Relaxed structures from a DFT study of Cl on C's site next to interstitial O in SiC (P63mc)

They can include metastable forms and reference structures, such as a clean host or a free molecule. Learned potentials proposed many of the starting structures, and made any amorphous part.

A periodic cell (C199ClOSi200, net moment 1 μB), relaxed in HSE06:
401
Lattice="15.3642 0 0 -7.6821 13.3058 0 0 0 20.1129" pbc="T T T"
Si -0.001 5.322 -0.002
Si 4.609 7.984 0
Si 7.681 7.984 -0.001
Si 6.145 10.644 -0.001
C 3.063 0.002 1.873
C 6.147 0.001 1.888
C 9.238 0.006 1.854
C 12.296 0.002 1.877
C 15.361 0.001 1.879
C -1.536 2.662 1.883
C 1.533 2.663 1.878
C 4.595 2.674 1.851
C 7.697 2.675 1.854
C 10.758 2.663 1.88
C -3.071 5.323 1.883
C -0.001 5.322 1.884
C 3.071 5.323 1.884
C 6.144 5.323 1.881
C 9.222 5.326 1.877
C -1.536 7.979 1.878
C 1.537 7.982 1.884
C 4.608 7.983 1.886
C 7.68 7.983 1.884
C 10.754 7.981 1.879
C -3.076 10.635 1.873
C 0.004 10.627 1.851
C 3.073 10.643 1.881
C 6.144 10.643 1.884
C 9.215 10.642 1.877
Si 6.146 1.825 2.436
Si 0.044 12.393 2.436
Si -0.001 1.774 2.512
Si 3.069 1.78 2.498
Si 9.223 1.777 2.5
Si 12.294 1.774 2.511
Si -1.537 4.435 2.515
Si 1.535 4.436 2.512
Si 4.607 4.439 2.511
Si 7.687 4.447 2.503
Si 10.756 4.438 2.511
Si -3.074 7.096 2.512
Si 0 7.095 2.512
Si 3.072 7.096 2.515
Si 6.144 7.097 2.516
Si 9.217 7.097 2.511
Si -4.619 9.751 2.507
Si -1.533 9.751 2.498
Si 1.538 9.754 2.511
Si 4.609 9.756 2.516
Si 7.68 9.756 2.516
Si -6.157 12.414 2.507
Si -3.104 12.401 2.478
Si 3.085 12.417 2.503
Si 6.145 12.417 2.511
C 6.148 1.828 4.304
C 0.047 12.394 4.304
C -0.001 1.773 4.404
C 3.068 1.782 4.385
C 9.223 1.777 4.398
C 12.296 1.772 4.401
C -1.536 4.435 4.407
C 1.535 4.437 4.403
C 4.609 4.427 4.409
C 7.686 4.447 4.392
C 10.755 4.44 4.401
C -3.074 7.097 4.404
C 0 7.095 4.403
C 3.071 7.095 4.407
C 6.142 7.093 4.407
C 9.214 7.097 4.399
C -1.532 9.749 4.385
C -4.62 9.751 4.391
C 1.529 9.761 4.409
C 4.605 9.756 4.407
C 7.68 9.756 4.406
C -6.157 12.413 4.391
C -3.093 12.407 4.399
C 3.085 12.416 4.392
C 6.143 12.415 4.399
Si 6.171 0.015 4.567
Si 3.032 0.022 5.021
Si 9.246 0 5.009
Si 12.299 0 5.029
Si 4.603 2.648 5.019
Si -1.536 2.661 5.03
Si 1.53 2.665 5.027
Si 7.696 2.685 5.009
Si 10.768 2.669 5.026
Si -3.072 5.323 5.03
Si 0 5.322 5.028
Si 3.072 5.32 5.028
Si 6.146 5.319 5.031
Si 9.222 5.329 5.029
Si -1.536 7.976 5.027
Si 1.534 7.984 5.028
Si 4.607 7.982 5.03
Si 7.679 7.983 5.03
Si 10.747 7.977 5.027
Si -3.074 10.598 5.021
Si -0.014 10.646 5.019
Si 3.07 10.646 5.031
Si 6.144 10.642 5.03
Si 9.217 10.644 5.041
Si 7.672 13.302 5.027
Cl 6.612 0.269 6.593
C 12.313 -0.001 6.913
C 2.883 0.052 6.867
C 4.619 2.596 6.921
C -1.528 2.663 6.916
C 1.52 2.679 6.915
C 10.792 2.682 6.902
C 7.724 2.771 6.893
C -3.067 5.329 6.916
C 0.003 5.324 6.913
C 3.077 5.315 6.914
C 6.139 5.314 6.918
C 9.229 5.342 6.913
C 10.724 7.942 6.91
C -1.529 7.96 6.915
C 1.532 7.991 6.914
C 4.604 7.981 6.916
C 7.675 7.981 6.915
C -3.123 10.454 6.867
C 3.062 10.643 6.918
C 6.14 10.64 6.915
C -6.134 10.651 6.922
C -0.052 10.686 6.921
C 1.653 13.287 6.893
C 7.631 13.3 6.91
Si 1.434 0.908 7.537
Si 13.817 0.886 7.546
Si 3.07 3.539 7.547
Si -0.003 3.56 7.545
Si 12.31 3.559 7.538
Si -1.528 6.201 7.545
Si 1.536 6.209 7.544
Si 4.611 6.208 7.544
Si 7.683 6.208 7.544
Si 10.749 6.201 7.546
Si -3.106 8.772 7.537
Si -0.01 8.873 7.547
Si 3.073 8.873 7.544
Si 6.142 8.869 7.542
Si 9.216 8.877 7.54
Si 4.608 11.534 7.544
Si 7.686 11.526 7.54
Si -4.535 11.575 7.537
Si 10.811 0.909 7.553
Si 6.15 3.536 7.554
Si 9.265 3.586 7.553
Si 1.528 11.542 7.554
Si 4.357 0.862 7.67
Si 8.249 1.214 7.73
Si -1.684 11.326 7.67
O -2.794 12.58 7.707
C 1.515 0.892 9.437
C 10.771 0.885 9.448
C 13.825 0.889 9.44
C 6.146 3.55 9.449
C -0.001 3.552 9.438
C 3.068 3.557 9.44
C 9.225 3.563 9.448
C 12.296 3.551 9.433
C -1.534 6.206 9.438
C 1.537 6.21 9.436
C 4.61 6.21 9.437
C 7.683 6.211 9.438
C 10.755 6.206 9.44
C -3.079 8.85 9.437
C 0.005 8.862 9.44
C 3.074 8.87 9.437
C 6.145 8.87 9.435
C 9.218 8.869 9.436
C -4.61 11.531 9.446
C 1.538 11.531 9.449
C 4.611 11.532 9.438
C 7.681 11.532 9.436
C 4.567 0.947 9.516
C 7.699 0.897 9.465
C -1.505 11.465 9.516
Si -1.553 13.296 10.042
Si 3.047 -0.001 10.086
Si -1.537 2.663 10.058
Si 1.531 2.663 10.06
Si 4.6 2.696 10.101
Si 7.686 2.683 10.089
Si 10.76 2.664 10.059
Si -3.072 5.322 10.058
Si 0.001 5.323 10.059
Si 3.071 5.328 10.058
Si 6.148 5.328 10.06
Si 9.22 5.331 10.068
Si -1.538 7.978 10.06
Si 1.54 7.98 10.058
Si 4.611 7.985 10.057
Si 7.683 7.986 10.056
Si 10.749 7.977 10.061
Si -6.145 10.645 10.054
Si -3.087 10.623 10.086
Si 0.026 10.619 10.101
Si 3.079 10.644 10.06
Si 6.148 10.644 10.056
Si 1.557 13.299 10.089
Si 4.618 13.303 10.068
Si 7.674 13.304 10.061
C 6.147 0.001 11.938
C 15.362 -0.001 11.949
C -1.536 2.662 11.945
C 1.536 2.663 11.946
C 10.758 2.663 11.947
C -3.072 5.323 11.945
C 0.001 5.323 11.945
C 3.074 5.325 11.946
C 6.146 5.326 11.948
C -1.535 7.982 11.946
C 1.539 7.983 11.946
C 4.61 7.984 11.944
C 7.682 7.985 11.944
C 10.753 7.982 11.949
C 3.077 10.643 11.948
C 6.147 10.644 11.944
C 9.217 10.644 11.946
C 3.063 0 11.963
C 4.609 2.679 11.974
C 7.684 2.668 11.963
C 9.218 5.327 11.953
C -3.078 10.636 11.963
C 0.015 10.635 11.974
C 1.543 13.304 11.963
C 4.613 13.303 11.953
Si 0 1.774 12.573
Si 3.07 1.778 12.581
Si 6.144 1.776 12.578
Si 9.223 1.777 12.579
Si 12.294 1.774 12.574
Si -1.536 4.436 12.572
Si 1.537 4.437 12.573
Si 4.61 4.447 12.587
Si 7.682 4.443 12.582
Si 10.756 4.438 12.574
Si -3.074 7.096 12.573
Si 0.002 7.096 12.573
Si 3.074 7.097 12.573
Si 6.147 7.1 12.573
Si 9.217 7.099 12.577
Si -4.616 9.754 12.581
Si -1.534 9.753 12.581
Si 1.547 9.753 12.587
Si 4.613 9.757 12.573
Si 7.682 9.758 12.572
Si -6.152 12.415 12.581
Si -3.075 12.418 12.574
Si 0.001 12.417 12.578
Si 3.08 12.415 12.582
Si 6.148 12.416 12.577
C 0 1.774 14.464
C 3.072 1.776 14.47
C 6.146 1.774 14.468
C 9.221 1.775 14.468
C 12.293 1.774 14.465
C -1.535 4.436 14.464
C 1.538 4.436 14.465
C 4.61 4.442 14.474
C 7.682 4.439 14.47
C 10.756 4.437 14.465
C -3.073 7.097 14.464
C 0.002 7.097 14.465
C 3.075 7.097 14.464
C 6.147 7.099 14.465
C 9.218 7.099 14.467
C -4.612 9.757 14.47
C -1.536 9.756 14.47
C 1.542 9.755 14.474
C 4.612 9.757 14.465
C 7.682 9.757 14.465
C -6.148 12.417 14.47
C -3.072 12.419 14.465
C 0 12.419 14.468
C 3.076 12.417 14.47
C 6.147 12.417 14.467
Si 0 0 15.086
Si 3.072 0 15.084
Si 6.145 0 15.085
Si 9.22 0 15.085
Si 12.294 0 15.085
Si -1.536 2.662 15.084
Si 1.535 2.662 15.085
Si 4.609 2.664 15.085
Si 7.683 2.663 15.085
Si 10.758 2.663 15.083
Si -3.072 5.323 15.084
Si 0.001 5.323 15.084
Si 3.072 5.326 15.087
Si 6.146 5.327 15.089
Si 9.22 5.325 15.085
Si -4.61 7.983 15.086
Si -1.536 7.982 15.085
Si 1.539 7.982 15.087
Si 4.611 7.984 15.085
Si 7.682 7.985 15.086
Si -3.074 10.644 15.084
Si 0.002 10.643 15.085
Si 3.077 10.643 15.089
Si 6.147 10.644 15.086
Si 9.216 10.643 15.088
C 0 0 16.971
C 3.072 0 16.97
C 6.146 0 16.969
C 9.22 0.001 16.969
C 12.294 0 16.969
C -1.536 2.662 16.969
C 1.535 2.662 16.969
C 4.609 2.663 16.97
C 7.684 2.662 16.969
C 10.758 2.663 16.966
C -3.072 5.323 16.969
C 0.001 5.323 16.97
C 3.072 5.325 16.971
C 6.146 5.326 16.972
C 9.22 5.325 16.969
C -4.609 7.983 16.971
C -1.537 7.982 16.969
C 1.538 7.982 16.971
C 4.61 7.984 16.971
C 7.682 7.984 16.972
C -3.073 10.644 16.97
C 0.001 10.644 16.97
C 3.076 10.644 16.972
C 6.146 10.644 16.972
C 9.217 10.644 16.973
Si 1.535 0.888 17.595
Si 4.609 0.887 17.593
Si 7.683 0.887 17.592
Si 10.759 0.89 17.592
Si 13.829 0.889 17.597
Si -0.001 3.549 17.597
Si 12.293 3.549 17.597
Si 3.07 3.551 17.593
Si 6.146 3.551 17.593
Si 9.223 3.551 17.592
Si -1.536 6.208 17.597
Si 1.536 6.209 17.6
Si 4.609 6.211 17.599
Si 7.683 6.211 17.599
Si 10.757 6.21 17.597
Si -3.073 8.869 17.595
Si 0.001 8.867 17.593
Si 3.074 8.87 17.599
Si 6.146 8.871 17.6
Si 9.218 8.87 17.599
Si -4.61 11.531 17.596
Si -1.537 11.531 17.593
Si 1.539 11.531 17.593
Si 4.611 11.532 17.599
Si 7.681 11.532 17.599
C 1.534 0.889 19.486
C 4.608 0.888 19.485
C 7.683 0.888 19.485
C 10.762 0.891 19.479
C 13.829 0.889 19.487
C -0.001 3.549 19.488
C 12.294 3.55 19.488
C 3.067 3.552 19.48
C 6.146 3.551 19.482
C 9.226 3.552 19.479
C -1.536 6.208 19.488
C 1.536 6.209 19.491
C 4.608 6.21 19.49
C 7.683 6.21 19.49
C 10.757 6.21 19.487
C -3.072 8.868 19.486
C 0.001 8.863 19.48
C 3.073 8.869 19.49
C 6.145 8.87 19.491
C 9.218 8.869 19.489
C -4.611 11.531 19.486
C -1.537 11.53 19.485
C 1.539 11.531 19.482
C 4.61 11.532 19.49
C 7.681 11.532 19.489
Si -0.002 0.001 20.108
Si 3.068 0 20.1
Si 6.144 -0.001 20.096
Si 9.229 0.004 20.089
Si 12.295 0.001 20.106
Si -1.536 2.662 20.11
Si 1.533 2.663 20.106
Si 4.602 2.669 20.088
Si 7.691 2.669 20.089
Si 10.759 2.663 20.106
Si -3.072 5.322 20.11
Si 3.072 5.324 20.11
Si 6.145 5.324 20.108
Si 9.221 5.325 20.106
Si -4.61 7.982 20.108
Si -1.536 7.98 20.106
Si 1.537 7.982 20.11
Si -3.075 10.64 20.1
Si 0.003 10.635 20.088
Si 3.074 10.643 20.108
Si 9.216 10.643 20.107

A periodic cell (C199ClOSi200, charge +3), relaxed in DD-r2SCAN (15.1% exact exchange):
401
Lattice="15.3472 0 0 -7.6736 13.2911 0 0 0 20.0951" pbc="T T T"
Si -7.665 13.288 -0.001
Si -4.591 13.28 0.004
C -3.048 10.569 1.817
C -1.487 13.265 1.818
C 0.019 0.003 1.891
C 9.238 0 1.873
C 12.296 0.002 1.879
C -1.534 2.662 1.88
C 1.533 2.659 1.881
C 4.589 2.657 1.873
C 7.694 2.66 1.85
C 10.75 2.661 1.876
C -3.069 5.315 1.878
C -0.002 5.313 1.876
C 3.069 5.313 1.883
C 6.141 5.312 1.889
C 9.211 5.312 1.878
C -1.527 7.955 1.869
C 1.541 7.967 1.877
C 4.611 7.973 1.882
C 7.678 7.974 1.883
C 10.747 7.965 1.875
C -6.127 10.636 1.892
C 0.014 10.62 1.873
C 3.083 10.631 1.881
C 6.15 10.634 1.884
C -4.555 13.269 1.933
Si 6.145 1.759 2.109
Si -2.988 12.307 2.397
Si -0.008 1.777 2.509
Si 3.042 1.771 2.521
Si 9.236 1.766 2.485
Si 12.288 1.772 2.503
Si -1.536 4.433 2.507
Si 1.523 4.439 2.506
Si 4.599 4.445 2.495
Si 7.681 4.442 2.488
Si 10.751 4.433 2.503
Si -3.066 7.084 2.503
Si 0.004 7.082 2.503
Si 3.075 7.092 2.503
Si 6.144 7.096 2.509
Si 9.212 7.09 2.501
Si -4.598 9.732 2.495
Si -1.517 9.713 2.487
Si 1.556 9.734 2.498
Si 4.618 9.746 2.508
Si 7.681 9.748 2.512
Si -6.125 12.404 2.522
Si 0.059 12.383 2.475
Si 3.103 12.399 2.504
Si 6.154 12.404 2.509
C -2.738 12.13 4.25
C -0.044 1.789 4.408
Cl 6.153 1.753 4.393
C 9.243 1.77 4.395
C 12.281 1.772 4.399
C 2.895 1.932 4.426
C -1.547 4.442 4.403
C 7.682 4.448 4.396
C 10.744 4.437 4.401
C 1.49 4.498 4.403
C 4.589 4.461 4.4
C -3.073 7.092 4.399
C -0.001 7.1 4.398
C 3.076 7.105 4.397
C 6.143 7.089 4.402
C 9.205 7.096 4.396
C -4.617 9.731 4.394
C -1.503 9.709 4.387
C 1.574 9.725 4.391
C 4.621 9.746 4.4
C 7.682 9.755 4.404
C -6.161 12.426 4.42
C 0.165 12.361 4.377
C 3.117 12.402 4.397
C 6.141 12.405 4.402
O 4.276 0.04 4.605
Si 12.298 0.002 5.03
Si 15.303 0.016 5.04
Si 10.794 2.675 5.031
Si 13.787 2.677 5.033
Si -3.071 5.329 5.028
Si 6.138 5.339 5.041
Si -0.034 5.354 5.032
Si 3.022 5.372 5.032
Si 9.238 5.356 5.03
Si -1.529 7.955 5.024
Si 1.539 7.968 5.025
Si 4.611 7.983 5.027
Si 7.675 7.985 5.027
Si 10.737 7.966 5.025
Si -3.064 10.5 5.042
Si -6.138 10.638 5.036
Si 0.056 10.552 5.018
Si 3.096 10.628 5.025
Si 6.146 10.635 5.028
Si 1.626 13.282 5.041
Si 1.393 2.771 5.053
Si 7.981 2.829 5.146
Si -1.349 12.839 5.15
Si 2.778 0.222 5.164
Si 4.243 2.866 5.164
C 9.219 0 6.909
C 12.273 0.006 6.911
C 15.324 0.015 6.922
C 1.489 2.688 6.934
C 4.578 2.667 6.929
C 7.676 2.661 6.927
C 10.74 2.664 6.912
C 13.794 2.67 6.916
C -0.019 5.334 6.916
C 3.055 5.325 6.913
C 6.132 5.321 6.909
C 9.204 5.321 6.911
C 12.268 5.325 6.912
C -1.545 7.981 6.909
C 1.532 7.977 6.907
C 4.602 7.977 6.907
C 7.669 7.978 6.908
C 10.733 7.978 6.908
C -3.087 10.633 6.914
C 0.001 10.626 6.901
C 3.071 10.633 6.905
C 6.135 10.637 6.909
C 9.196 10.638 6.911
C -1.536 13.262 6.908
C 2.991 0.034 6.973
Si 4.567 0.874 7.536
Si 7.694 0.87 7.549
Si 4.594 6.215 7.548
Si 7.671 6.215 7.548
Si 10.741 6.212 7.549
Si -0.004 8.85 7.546
Si 3.067 8.862 7.542
Si 6.135 8.867 7.544
Si 9.2 8.864 7.545
Si -4.634 11.521 7.549
Si 1.543 11.511 7.544
Si 4.603 11.522 7.545
Si 7.66 11.526 7.549
Si 1.469 0.919 7.605
Si 10.752 0.891 7.553
Si 13.793 0.898 7.555
Si -0.038 3.572 7.567
Si 3.011 3.574 7.589
Si 6.13 3.57 7.551
Si 9.236 3.567 7.58
Si 12.273 3.558 7.553
Si -1.549 6.214 7.551
Si 1.515 6.215 7.551
Si -3.083 8.853 7.553
Si -1.541 11.47 7.578
C 4.6 0.886 9.414
C 7.667 0.885 9.42
C 10.738 0.89 9.432
C 13.801 0.894 9.437
C 3.055 3.549 9.449
C 6.132 3.544 9.422
C 9.204 3.548 9.442
C -0.017 3.557 9.445
C 12.268 3.551 9.435
C -1.545 6.209 9.434
C 1.526 6.206 9.433
C 4.597 6.204 9.429
C 7.667 6.205 9.429
C 10.735 6.207 9.431
C -3.078 8.863 9.433
C -0.005 8.862 9.428
C 3.065 8.863 9.427
C 6.134 8.864 9.428
C 9.202 8.865 9.429
C -4.611 11.525 9.429
C -1.539 11.513 9.439
C 1.531 11.519 9.425
C 4.6 11.523 9.429
C 7.667 11.527 9.433
C 1.511 0.903 9.465
Si 3.056 0.004 10.057
Si 6.133 -0.001 10.054
Si 12.273 0.001 10.06
Si 15.329 0.004 10.072
Si 1.512 2.671 10.08
Si 4.597 2.658 10.056
Si 7.668 2.659 10.056
Si 10.743 2.66 10.064
Si 13.8 2.664 10.066
Si -0.012 5.327 10.064
Si 3.061 5.328 10.065
Si 6.133 5.323 10.055
Si 9.203 5.326 10.061
Si 12.27 5.323 10.06
Si -1.541 7.978 10.058
Si 1.532 7.978 10.056
Si 4.6 7.98 10.054
Si 7.668 7.981 10.055
Si 10.734 7.978 10.058
Si -3.082 10.631 10.061
Si 0.002 10.628 10.059
Si 3.069 10.633 10.053
Si 6.134 10.636 10.056
Si 9.199 10.636 10.056
Si 1.535 13.289 10.054
C 3.065 0.004 11.933
C 6.135 0.001 11.928
C 9.204 0.001 11.93
C 12.274 0.001 11.937
C 15.339 0.002 11.944
C 1.527 2.665 11.948
C 4.6 2.658 11.93
C 7.669 2.658 11.929
C 10.74 2.66 11.937
C 13.806 2.661 11.941
C -0.005 5.321 11.94
C 3.065 5.32 11.938
C 6.135 5.317 11.931
C 9.204 5.319 11.935
C 12.273 5.319 11.936
C -1.538 7.978 11.935
C 1.532 7.977 11.933
C 4.601 7.976 11.933
C 7.67 7.977 11.933
C 10.738 7.977 11.934
C -3.074 10.634 11.935
C -0.002 10.633 11.933
C 3.067 10.634 11.932
C 6.136 10.635 11.935
C 9.204 10.636 11.934
Si -0.007 1.774 12.572
Si 3.064 1.774 12.565
Si 6.135 1.772 12.56
Si 9.206 1.772 12.561
Si 12.275 1.772 12.568
Si -1.539 4.434 12.568
Si 1.529 4.437 12.572
Si 4.6 4.433 12.562
Si 7.67 4.433 12.561
Si 10.74 4.433 12.565
Si -3.073 7.091 12.564
Si -0.002 7.092 12.565
Si 3.067 7.093 12.565
Si 6.136 7.091 12.562
Si 9.204 7.092 12.563
Si -4.61 9.748 12.564
Si -1.538 9.748 12.563
Si 1.535 9.747 12.563
Si 4.603 9.748 12.563
Si 7.67 9.748 12.564
Si -6.144 12.406 12.565
Si -3.074 12.406 12.561
Si -0.002 12.405 12.56
Si 3.068 12.404 12.562
Si 6.134 12.404 12.57
C 6.138 1.772 14.447
C 9.208 1.772 14.447
C 4.603 4.43 14.449
C 7.672 4.431 14.447
C -3.071 7.089 14.45
C 6.138 7.089 14.45
C 9.206 7.089 14.449
C -4.606 9.746 14.449
C -1.535 9.747 14.448
C 1.537 9.746 14.449
C -3.07 12.405 14.448
C 0 12.405 14.446
C 3.071 12.404 14.448
C -0.002 1.772 14.457
C 3.068 1.772 14.451
C 12.277 1.771 14.453
C -1.536 4.431 14.454
C 1.534 4.431 14.456
C 10.742 4.431 14.45
C 0.001 7.089 14.45
C 3.07 7.089 14.451
C 4.605 9.746 14.451
C 7.673 9.747 14.452
C -6.139 12.405 14.452
C 6.139 12.404 14.456
Si 0 -0.001 15.074
Si 3.068 -0.001 15.067
Si 12.279 -0.001 15.071
Si -1.536 2.659 15.072
Si 1.533 2.658 15.071
Si 4.603 2.658 15.065
Si 7.674 2.659 15.061
Si 10.744 2.658 15.066
Si -3.07 5.317 15.069
Si -0.001 5.317 15.071
Si 3.069 5.318 15.069
Si 6.138 5.318 15.066
Si 9.208 5.318 15.065
Si -1.534 7.973 15.065
Si 1.536 7.974 15.069
Si 4.605 7.975 15.07
Si 7.673 7.975 15.07
Si 10.741 7.974 15.066
Si -6.139 10.632 15.07
Si -3.071 10.631 15.064
Si 0.003 10.63 15.062
Si 3.072 10.632 15.069
Si 6.14 10.632 15.073
Si -1.534 13.289 15.061
Si 1.538 13.289 15.062
C 7.677 2.659 16.947
C 10.747 2.657 16.95
C -1.53 7.97 16.947
C 10.741 7.971 16.949
C -3.069 10.627 16.948
C 0.008 10.628 16.946
C -1.53 13.288 16.948
C 1.543 13.288 16.946
C -1.532 2.656 16.956
C 1.536 2.654 16.957
C 4.605 2.657 16.952
C -3.069 5.315 16.952
C 0.003 5.314 16.954
C 3.072 5.316 16.954
C 6.14 5.317 16.953
C 9.209 5.317 16.95
C 1.539 7.972 16.953
C 4.608 7.973 16.956
C 7.675 7.974 16.956
C -6.136 10.632 16.956
C 3.075 10.631 16.954
C 6.143 10.632 16.957
C -7.668 13.29 16.96
C -4.601 13.288 16.953
C 4.61 13.289 16.955
Si 1.541 0.882 17.584
Si 4.605 0.881 17.563
Si 7.686 0.883 17.552
Si 10.752 0.885 17.572
Si 13.818 0.885 17.581
Si 0.001 3.543 17.578
Si 3.066 3.546 17.568
Si 6.141 3.546 17.563
Si 9.217 3.547 17.562
Si 12.282 3.544 17.575
Si -1.533 6.198 17.574
Si 1.536 6.201 17.577
Si 4.606 6.203 17.577
Si 7.676 6.203 17.576
Si 10.745 6.201 17.574
Si -3.067 8.848 17.563
Si 0.004 8.855 17.571
Si 3.073 8.859 17.578
Si 6.142 8.86 17.581
Si 9.211 8.86 17.579
Si -4.602 11.516 17.575
Si -1.528 11.507 17.555
Si 1.542 11.515 17.571
Si 4.61 11.517 17.579
Si 7.677 11.517 17.583
C 7.694 0.884 19.446
C -3.065 8.837 19.447
C -1.524 11.497 19.446
C 1.551 0.88 19.486
C 4.614 0.88 19.465
C 10.756 0.886 19.466
C 13.824 0.885 19.474
C 0.003 3.541 19.47
C 3.062 3.547 19.465
C 6.141 3.542 19.466
C 9.225 3.549 19.457
C 12.284 3.543 19.468
C -1.531 6.194 19.465
C 1.537 6.199 19.47
C 4.607 6.2 19.474
C 7.676 6.2 19.473
C 10.746 6.198 19.467
C 0.005 8.852 19.465
C 3.075 8.858 19.472
C 6.144 8.86 19.474
C 9.213 8.86 19.474
C -4.594 11.514 19.473
C 1.544 11.516 19.468
C 4.613 11.518 19.473
C 7.682 11.518 19.477
Si 4.586 2.664 20.035
Si 7.701 2.666 20.023
Si -3.063 10.596 20.045
Si -1.51 13.265 20.004
Si -1.53 2.658 20.086
Si 1.529 2.656 20.087
Si 10.757 2.657 20.078
Si -3.066 5.314 20.083
Si 0.001 5.313 20.084
Si 3.068 5.32 20.084
Si 6.142 5.32 20.082
Si 9.215 5.32 20.08
Si -4.6 7.968 20.08
Si -1.53 7.962 20.076
Si 1.54 7.97 20.083
Si 4.61 7.976 20.088
Si 7.677 7.976 20.089
Si -6.134 10.631 20.092
Si 0.014 10.619 20.073
Si 3.081 10.629 20.085
Si 6.147 10.632 20.091
Si 1.557 13.287 20.07
Si 4.618 13.289 20.085
